Relaxed structures: In0.25Ga0.75As0.4375P0.5625/AlAs on GaAs(001)

Each layer is strained to the substrate's lattice, and an alloy is one quasirandom cell.

A superlattice of the two layers (Al24As35Ga18In6P13), relaxed in r2SCAN:
96
Lattice="7.9917 0 0 0 7.9917 0 0 0 33.9192" pbc="T T T"
Ga 0.004 7.946 0.588
Ga 3.99 7.96 0.642
Ga 3.947 4.042 0.688
Ga 0.043 4.051 0.667
P 1.987 4.11 2.041
As 5.998 4.091 2.043
As 1.97 7.897 2.019
As 6.019 7.898 2.003
In 1.937 2.04 3.488
In 6.056 1.981 3.54
Ga 1.976 5.969 3.519
Ga 6.008 6.011 3.537
P 3.998 6.064 4.829
P 7.982 5.979 4.903
As 3.978 1.907 5.042
P 0.018 2.014 5.115
Ga 0.03 7.938 6.3
Ga 7.981 4.048 6.354
In 4.024 4.086 6.411
Ga 3.961 7.878 6.355
P 1.884 4.105 7.74
P 1.974 7.864 7.655
As 6.016 7.965 7.745
P 6.121 4.008 7.829
In 1.943 1.969 9.095
Ga 1.92 6.004 9.101
Ga 6.066 2.028 9.165
Ga 6.072 5.956 9.155
P 0.016 6.001 10.506
As 3.98 5.978 10.453
As 4.073 2.013 10.593
P 7.923 1.995 10.634
Ga 0.033 4.053 11.888
Ga 4.012 7.939 11.907
Ga 7.976 7.94 11.87
Ga 3.951 4.051 11.955
P 1.974 4.099 13.273
As 6.008 4.114 13.29
As 1.986 7.896 13.271
As 6.006 7.874 13.307
In 1.954 2.041 14.736
In 6.038 2.003 14.777
Ga 1.986 5.954 14.761
Ga 6.002 5.986 14.837
P 3.978 5.98 16.142
P 0.016 5.984 16.159
P 0.013 2.003 16.337
As 3.983 2.003 16.326
Al 0.013 7.952 17.542
Al 0.005 4.031 17.557
Al 3.991 4.077 17.586
Al 3.982 7.903 17.568
As 1.99 4.029 18.991
As 6.001 4.031 18.98
As 1.991 7.958 18.987
As 6 7.957 18.961
Al 1.999 1.997 20.369
Al 5.992 1.994 20.357
Al 1.989 5.994 20.432
Al 6.002 5.999 20.421
As 3.999 1.998 21.792
As 7.988 1.997 21.79
As 3.998 5.996 21.828
As 7.988 5.996 21.844
Al 3.996 0.009 23.228
Al 7.99 0.012 23.232
Al 3.997 3.99 23.227
Al 7.99 3.985 23.231
As 1.998 0.006 24.646
As 5.993 0.006 24.648
As 1.998 3.994 24.648
As 5.993 3.994 24.649
Al 1.997 1.998 26.065
Al 5.993 1.999 26.064
Al 1.997 5.998 26.065
Al 5.994 5.997 26.064
As 3.997 1.997 27.475
As 7.99 1.998 27.48
As 3.997 6.001 27.486
As 7.989 6 27.49
Al 4 0.011 28.904
Al 7.986 0.011 28.909
Al 3.996 3.991 28.889
Al 7.99 3.992 28.897
As 2 0.02 30.317
As 5.99 0.021 30.339
As 2.002 3.983 30.305
As 5.988 3.983 30.31
Al 2.006 5.993 31.693
Al 5.984 5.984 31.711
Al 2.001 2.007 31.757
Al 5.988 2.018 31.777
As 0.007 5.976 33.081
As 3.986 5.987 33.118
As 0.009 2.022 33.184
As 3.984 2.016 33.202
